Relaxed structures: P63/mcm Y5Si3(10-10) on I41/amd Sn(110)

2 cells of Y5Si3(10-10) on 8 of Sn(110), with [0001] along [1-13]; the film is strained by −0.1% and −2.2% in the plane and +0.7% along its normal. The learned potential PET-MAD placed the film on the substrate, for up to three pairs of terminations. DFT then relaxed up to 6 Å on each side of the interface, with the rest of the substrate held and the rest of the film rigid, and the same atoms of each slab alone.

The interface (24 Si, 48 Sn and 40 Y atoms), relaxed in r2SCAN+rVV10:
112
Lattice="4.7779 4.127 0 -11.1485 12.381 0 0 0 38.4" pbc="T T F"
Sn -3.181 4.132 6.676
Sn 0.005 4.132 6.676
Sn 3.19 4.132 6.676
Sn -4.773 8.259 6.676
Sn -1.588 8.259 6.676
Sn -9.551 12.386 6.676
Sn -6.366 12.386 6.676
Sn -3.18 12.386 6.676
Sn 0.807 2.068 8.663
Sn -3.97 6.195 8.663
Sn -0.785 6.195 8.663
Sn 2.4 6.195 8.663
Sn -8.748 10.322 8.663
Sn -5.563 10.322 8.663
Sn -2.378 10.322 8.663
Sn -7.156 14.449 8.663
Sn -1.582 4.132 10.797
Sn 1.603 4.132 10.797
Sn -6.36 8.259 10.797
Sn -3.175 8.259 10.797
Sn 0.01 8.259 10.797
Sn -11.138 12.386 10.797
Sn -7.953 12.386 10.797
Sn -4.768 12.386 10.797
Sn 0.52 6.041 12.742
Sn -2.721 6.114 12.724
Sn -7.186 10.284 12.773
Sn -8.827 14.349 12.84
Sn -4.125 10.257 12.914
Sn -5.758 14.463 12.929
Sn -1.101 1.992 13.014
Sn -0.95 10.378 12.956
Sn -1.28 7.889 14.596
Sn 0.76 3.805 14.675
Sn -2.963 3.879 14.701
Sn -6.397 12.224 14.934
Sn -3.386 12.573 14.872
Sn -9.479 12.368 15.105
Sn 3.627 4.65 15.795
Sn -5.618 7.258 15.827
Sn -3.631 9.406 15.852
Sn -2.103 5.797 16.81
Sn 0.986 6.276 16.916
Sn -7.546 14.288 16.857
Sn -4.503 14.175 17.091
Sn -0.428 3.302 17.525
Sn -0.854 8.809 17.6
Sn -6.089 10.112 17.569
Y -2.995 11.12 18.531
Y -9.888 13.222 18.496
Y -4.104 7.546 18.685
Y 2.597 4.432 18.849
Y -2.831 3.899 19.525
Y -6.415 12.804 19.459
Y -0.791 6.385 19.655
Y -8.231 10.084 19.906
Si 0.111 3.444 20.17
Si -0.772 9.418 20.2
Si -5.31 9.878 20.214
Si -6.326 15.513 20.304
Si 1.538 5.772 21.426
Si -3.227 6.244 21.351
Si -4.114 11.868 21.364
Si -8.778 12.456 21.399
Y -3.172 9.115 21.947
Y -0.371 1.229 22.008
Y 2.352 2.915 21.99
Y -5.953 7.503 21.953
Y -1.085 4.542 22.625
Y 0.056 8.035 22.644
Y -6.594 10.816 22.688
Y -5.514 14.224 22.697
Si 0.433 2.786 24.406
Si 3.982 3.5 24.408
Y 1.973 5.759 24.406
Y -3.134 6.713 24.408
Si -5.141 8.976 24.406
Si -1.592 9.691 24.408
Y -3.602 11.95 24.406
Y -8.708 12.904 24.408
Y -1.094 4.445 26.2
Y -0.068 8.025 26.2
Y -6.668 10.636 26.2
Y -5.643 14.216 26.2
Y -0.182 1.077 26.861
Y 2.205 3.141 26.869
Y -5.756 7.268 26.861
Y -3.369 9.332 26.869
Si 1.731 6.055 27.271
Si -2.892 6.416 27.272
Si -3.843 12.245 27.271
Si -8.466 12.607 27.272
Si -0.084 3.31 28.966
Si -1.069 9.163 28.964
Si -5.658 9.501 28.966
Si -6.644 15.353 28.964
Y -0.581 6.236 29.216
Y -6.156 12.427 29.216
Y -2.965 4.168 29.3
Y -8.539 10.358 29.3
Y 2.721 4.941 29.936
Y -3.883 7.525 29.937
Y -2.853 11.132 29.936
Y -9.457 13.716 29.937
Si -2.412 5.963 31.618
Si 1.245 6.495 31.619
Si -7.986 12.153 31.618
Si -4.329 12.686 31.619
Y -0.51 3.912 31.807
Y -0.649 8.563 31.805
Y -6.085 10.102 31.807
Y -6.223 14.753 31.805

The strained slab of P63/mcm Y5Si3(10-10) alone (24 Si and 40 Y atoms), relaxed in r2SCAN+rVV10:
64
Lattice="4.7779 4.127 0 -11.1485 12.381 0 0 0 25.92" pbc="T T F"
Y 2.69 4.965 6.554
Y -3.84 7.474 6.552
Y -2.886 11.152 6.555
Y -9.424 13.658 6.556
Y -2.992 4.151 7.129
Y -8.561 10.338 7.142
Y -6.16 12.392 7.136
Y -0.583 6.195 7.15
Si -0.093 3.256 7.414
Si -1.103 9.139 7.417
Si -5.66 9.451 7.415
Si -6.675 15.333 7.418
Si 1.71 6.037 9.085
Si -2.884 6.381 9.087
Si -3.873 12.221 9.085
Si -8.454 12.575 9.089
Y -0.188 1.044 9.531
Y 2.193 3.114 9.508
Y -5.764 7.237 9.524
Y -3.377 9.301 9.512
Y -1.107 4.409 10.189
Y -0.085 7.997 10.189
Y -6.675 10.604 10.188
Y -5.662 14.185 10.19
Si 0.42 2.754 11.967
Si 3.969 3.468 11.968
Y 1.96 5.728 11.966
Y -3.146 6.682 11.969
Si -5.154 8.944 11.967
Si -1.605 9.659 11.968
Y -3.615 11.918 11.966
Y -8.721 12.872 11.969
Y -1.107 4.414 13.761
Y -0.081 7.993 13.761
Y -6.681 10.604 13.761
Y -5.656 14.184 13.761
Y -0.194 1.045 14.422
Y 2.192 3.11 14.429
Y -5.769 7.236 14.422
Y -3.382 9.3 14.429
Si 1.718 6.023 14.832
Si -2.905 6.384 14.833
Si -3.856 12.213 14.832
Si -8.479 12.575 14.833
Si -0.097 3.278 16.526
Si -1.082 9.131 16.524
Si -5.671 9.469 16.526
Si -6.657 15.322 16.524
Y -0.594 6.204 16.776
Y -6.169 12.395 16.776
Y -2.978 4.136 16.86
Y -8.552 10.326 16.86
Y 2.708 4.909 17.497
Y -3.896 7.494 17.497
Y -2.866 11.1 17.497
Y -9.47 13.684 17.497
Si -2.424 5.931 19.179
Si 1.232 6.463 19.179
Si -7.999 12.121 19.179
Si -4.342 12.654 19.179
Y -0.523 3.88 19.368
Y -0.662 8.531 19.365
Y -6.098 10.07 19.368
Y -6.236 14.722 19.365

The interface (24 Si, 48 Sn and 40 Y atoms), relaxed in r2SCAN+rVV10:
112
Lattice="4.7779 4.127 0 -11.1485 12.381 0 0 0 38.4" pbc="T T F"
Sn -3.181 4.132 6.843
Sn 0.005 4.132 6.843
Sn 3.19 4.132 6.843
Sn -4.773 8.259 6.843
Sn -1.588 8.259 6.843
Sn -9.551 12.386 6.843
Sn -6.366 12.386 6.843
Sn -3.18 12.386 6.843
Sn 0.807 2.068 8.829
Sn -3.97 6.195 8.829
Sn -0.785 6.195 8.829
Sn 2.4 6.195 8.829
Sn -8.748 10.322 8.829
Sn -5.563 10.322 8.829
Sn -2.378 10.322 8.829
Sn -7.156 14.449 8.829
Sn -1.582 4.132 10.963
Sn 1.603 4.132 10.963
Sn -6.36 8.259 10.963
Sn -3.175 8.259 10.963
Sn 0.01 8.259 10.963
Sn -11.138 12.386 10.963
Sn -7.953 12.386 10.963
Sn -4.768 12.386 10.963
Sn -7.484 10.181 12.914
Sn -0.911 1.961 12.965
Sn 2.223 1.993 13.011
Sn 0.782 6.201 12.989
Sn -5.406 6.268 13.012
Sn -3.728 10.318 12.955
Sn -5.675 14.51 13.037
Sn -2.309 6.224 13.059
Sn -5.75 11.97 14.396
Sn -0.263 4.09 15.007
Sn 3.561 3.931 15.198
Sn -4.804 8.445 15.156
Sn -1.851 9.126 15.487
Sn 1.748 7.164 15.608
Sn -3.139 12.799 15.561
Sn 1.433 1.256 15.77
Sn -3.931 5.781 16.493
Sn -1.068 6.488 16.539
Sn -5.453 14.717 16.564
Sn -7.396 12.019 16.704
Sn 0.234 3.051 17.822
Sn 2.56 5.024 17.759
Sn -5.289 9.911 17.765
Sn -2.424 11.017 17.835
Y -2.833 8.119 18.714
Y -8.095 14.496 18.66
Y -2.621 3.691 18.776
Y -8.184 9.646 18.825
Si -4.573 5.672 19.093
Si -0.763 6.264 19.15
Si -10.043 11.773 19.072
Si -6.277 12.39 19.141
Y -0.354 1.133 20.568
Y 0.8 4.621 20.626
Y -5.938 7.334 20.718
Y -4.783 10.808 20.73
Y -2.609 5.926 21.419
Y -0.257 8.016 21.378
Y -8.208 12.118 21.37
Y -5.82 14.192 21.406
Si 2.471 2.647 21.684
Si -2.138 3.008 21.702
Si -3.109 8.826 21.717
Si -7.72 9.212 21.752
Si -0.285 5.743 23.334
Si -4.926 6.126 23.346
Si -5.885 11.918 23.345
Si -10.498 12.327 23.329
Y 0.176 2.833 23.756
Y 2.563 4.897 23.764
Y -5.399 9.024 23.756
Y -3.011 11.088 23.764
Y -3.125 4.142 24.423
Y -2.097 7.716 24.426
Y -8.699 10.333 24.423
Y -7.671 13.906 24.426
Si -1.598 2.479 26.216
Si 1.951 3.194 26.218
Y -0.058 5.453 26.216
Y -5.164 6.407 26.218
Si -7.172 8.67 26.216
Si -3.623 9.384 26.218
Y -5.632 11.643 26.216
Y -10.738 12.597 26.218
Y -3.123 4.135 27.996
Y -2.103 7.721 27.996
Y -8.697 10.326 27.996
Y -7.677 13.912 27.996
Y 0.176 2.837 28.669
Y 2.57 4.898 28.656
Y -5.398 9.027 28.669
Y -3.004 11.088 28.656
Si -0.312 5.758 29.098
Si -4.901 6.107 29.097
Si -5.886 11.949 29.098
Si -10.476 12.298 29.097
Si 2.456 2.676 30.766
Si -2.105 2.986 30.769
Si -3.118 8.867 30.766
Si -7.679 9.176 30.769
Y -2.606 5.925 31.037
Y -0.225 7.999 31.048
Y -8.18 12.116 31.037
Y -5.799 14.189 31.048
Y -0.291 1.005 31.63
Y 0.665 4.68 31.628
Y -5.865 7.195 31.63
Y -4.909 10.871 31.628

The strained slab of P63/mcm Y5Si3(10-10) alone (24 Si and 40 Y atoms), relaxed in r2SCAN+rVV10:
64
Lattice="4.7779 4.127 0 -11.1485 12.381 0 0 0 25.92" pbc="T T F"
Y -2.581 3.604 6.516
Y -2.646 8.221 6.517
Y -8.157 9.792 6.516
Y -8.218 14.413 6.517
Si -4.458 5.646 6.757
Si -0.771 6.177 6.756
Si -10.033 11.835 6.757
Si -6.344 12.368 6.756
Y -0.333 1.01 8.462
Y 0.678 4.622 8.461
Y -5.909 7.199 8.461
Y -4.897 10.812 8.461
Y -2.616 5.914 9.129
Y -0.223 7.974 9.067
Y -8.191 12.105 9.126
Y -5.798 14.164 9.069
Si 2.465 2.65 9.382
Si -2.116 2.986 9.381
Si -3.11 8.84 9.382
Si -7.691 9.176 9.381
Si -0.307 5.736 11.088
Si -4.923 6.087 11.09
Si -5.882 11.925 11.089
Si -10.496 12.278 11.09
Y 0.174 2.816 11.493
Y 2.561 4.88 11.5
Y -5.4 9.007 11.493
Y -3.013 11.071 11.5
Y -3.127 4.125 12.16
Y -2.099 7.699 12.162
Y -8.701 10.316 12.16
Y -7.673 13.89 12.162
Si -1.599 2.462 13.953
Si 1.95 3.177 13.955
Y -0.06 5.436 13.952
Y -5.166 6.39 13.955
Si -7.173 8.653 13.953
Si -3.625 9.367 13.955
Y -5.634 11.627 13.952
Y -10.74 12.58 13.955
Y -3.124 4.118 15.733
Y -2.104 7.705 15.733
Y -8.699 10.309 15.733
Y -7.678 13.895 15.733
Y 0.174 2.82 16.406
Y 2.569 4.881 16.393
Y -5.4 9.01 16.406
Y -3.006 11.071 16.393
Si -0.313 5.741 16.835
Si -4.903 6.09 16.833
Si -5.888 11.932 16.835
Si -10.477 12.281 16.833
Si 2.455 2.659 18.503
Si -2.107 2.969 18.506
Si -3.12 8.85 18.503
Si -7.681 9.159 18.506
Y -2.608 5.908 18.774
Y -0.227 7.982 18.784
Y -8.182 12.099 18.774
Y -5.801 14.173 18.784
Y -0.293 0.988 19.367
Y 0.663 4.663 19.365
Y -5.867 7.178 19.367
Y -4.911 10.854 19.365

The interface (24 Si, 48 Sn and 40 Y atoms), relaxed in r2SCAN+rVV10:
112
Lattice="4.7779 4.127 0 -11.1485 12.381 0 0 0 38.4" pbc="T T F"
Sn -3.181 4.132 6.62
Sn 0.005 4.132 6.62
Sn 3.19 4.132 6.62
Sn -4.773 8.259 6.62
Sn -1.588 8.259 6.62
Sn -9.551 12.386 6.62
Sn -6.366 12.386 6.62
Sn -3.18 12.386 6.62
Sn 0.807 2.068 8.607
Sn -3.97 6.195 8.607
Sn -0.785 6.195 8.607
Sn 2.4 6.195 8.607
Sn -8.748 10.322 8.607
Sn -5.563 10.322 8.607
Sn -2.378 10.322 8.607
Sn -7.156 14.449 8.607
Sn -1.582 4.132 10.741
Sn 1.603 4.132 10.741
Sn -6.36 8.259 10.741
Sn -3.175 8.259 10.741
Sn 0.01 8.259 10.741
Sn -11.138 12.386 10.741
Sn -7.953 12.386 10.741
Sn -4.768 12.386 10.741
Sn -0.578 2.13 12.74
Sn 1.105 6.354 12.703
Sn -8.511 14.505 12.724
Sn -2.228 6.256 12.791
Sn -6.936 10.39 12.818
Sn -5.304 14.521 12.787
Sn -5.415 6.276 12.899
Sn -3.813 10.371 12.882
Sn -0.019 4.397 14.554
Sn 3.091 4.182 14.816
Sn -3.232 4.29 14.825
Sn -9.631 12.576 14.833
Sn -6.518 12.73 14.879
Sn -1.474 8.235 14.978
Sn -3.098 12.51 14.98
Sn -4.808 8.373 15.158
Sn -2.116 2.358 16.675
Sn 1.04 2.434 16.667
Sn -8.306 10.687 16.829
Sn -5.253 10.936 16.846
Sn -0.308 5.993 17.024
Sn -6.974 14.804 17.038
Sn -3.694 6.262 17.095
Sn -1.96 10.21 17.07
Si -3.089 8.105 18.946
Y -5.99 8.643 18.868
Si 1.502 7.508 18.984
Si -4.098 13.556 19.019
Si -8.862 14.02 18.983
Y 1.951 4.569 19.134
Y -0.498 2.609 19.433
Y -3.676 10.812 19.636
Y -6.872 12.069 19.595
Y -0.435 9.427 19.834
Y -5.829 15.715 19.795
Y -1.444 5.902 19.872
Y 2.213 2.008 21.724
Si 0.218 4.307 21.72
Si 3.691 4.912 21.695
Y 1.672 7.195 21.724
Y -3.476 8.113 21.732
Si -5.574 10.325 21.699
Si -1.732 11.277 21.715
Y -3.799 13.514 21.738
Y -1.349 5.908 23.51
Y -0.35 9.49 23.495
Y -6.904 12.125 23.478
Y -5.909 15.714 23.514
Y -0.444 2.552 24.159
Y 1.942 4.616 24.167
Y -6.019 8.742 24.159
Y -3.632 10.807 24.167
Si 1.456 7.533 24.597
Si -3.14 7.888 24.596
Si -4.119 13.723 24.597
Si -8.714 14.079 24.596
Si 4.242 4.437 26.17
Si -0.355 4.793 26.173
Si -1.333 10.628 26.17
Si -5.929 10.983 26.173
Y -3.234 5.647 26.608
Y -0.844 7.71 26.601
Y -8.808 11.838 26.608
Y -6.418 13.9 26.601
Y 1.427 2.83 27.262
Y 2.458 6.399 27.262
Y -4.147 9.021 27.262
Y -3.116 12.589 27.262
Y 4.492 4.146 29.029
Y -0.608 5.078 29.03
Y -1.082 10.337 29.029
Y -6.182 11.269 29.03
Si -2.655 7.387 29.063
Si 0.968 8.033 29.065
Si -8.23 13.578 29.063
Si -4.606 14.224 29.065
Y 1.388 2.842 31.016
Y 2.485 6.371 31.008
Y -4.187 9.032 31.016
Y -3.089 12.561 31.008
Y -3.231 5.648 31.431
Y -0.845 7.71 31.447
Y -8.805 11.839 31.431
Y -6.419 13.901 31.447
Si 4.365 4.354 31.838
Si -0.471 4.878 31.836
Si -1.209 10.544 31.838
Si -6.045 11.068 31.836

The strained slab of P63/mcm Y5Si3(10-10) alone (24 Si and 40 Y atoms), relaxed in r2SCAN+rVV10:
64
Lattice="4.7779 4.127 0 -11.1485 12.381 0 0 0 25.92" pbc="T T F"
Si 1.619 7.418 6.489
Si -3.249 7.941 6.489
Si -3.967 13.599 6.489
Si -8.811 14.142 6.489
Y -0.402 2.557 6.934
Y 2.01 4.594 6.912
Y -5.984 8.75 6.936
Y -3.563 10.777 6.91
Y -1.304 5.946 7.322
Y -0.221 9.504 7.327
Y -6.875 12.139 7.322
Y -5.801 15.691 7.325
Y 2.261 1.965 9.292
Si 0.214 4.27 9.299
Si 3.792 4.954 9.3
Y 1.741 7.254 9.292
Y -3.314 8.155 9.292
Si -5.359 10.461 9.299
Si -1.783 11.144 9.3
Y -3.836 13.443 9.292
Y -1.295 5.904 11.065
Y -0.283 9.501 11.066
Y -6.87 12.094 11.065
Y -5.856 15.692 11.066
Y -0.388 2.546 11.736
Y 1.999 4.61 11.743
Y -5.962 8.737 11.736
Y -3.575 10.801 11.743
Si 1.512 7.527 12.174
Si -3.083 7.882 12.173
Si -4.062 13.718 12.174
Si -8.657 14.073 12.173
Si 4.298 4.432 13.747
Si -0.298 4.787 13.75
Si -1.276 10.622 13.747
Si -5.872 10.978 13.75
Y -3.177 5.641 14.185
Y -0.787 7.704 14.177
Y -8.751 11.832 14.185
Y -6.361 13.895 14.177
Y 1.484 2.824 14.838
Y 2.515 6.393 14.838
Y -4.09 9.015 14.838
Y -3.059 12.584 14.838
Y 4.549 4.141 16.605
Y -0.551 5.073 16.607
Si -2.599 7.381 16.64
Si 1.025 8.028 16.641
Y -1.025 10.331 16.605
Y -6.125 11.263 16.607
Si -8.173 13.572 16.64
Si -4.549 14.218 16.641
Y 1.444 2.836 18.592
Y 2.542 6.365 18.585
Y -4.13 9.027 18.592
Y -3.033 12.556 18.585
Y -3.174 5.643 19.007
Y -0.788 7.705 19.024
Y -8.748 11.833 19.007
Y -6.362 13.895 19.024
Si 4.422 4.348 19.415
Si -0.414 4.872 19.412
Si -1.152 10.538 19.415
Si -5.988 11.063 19.412
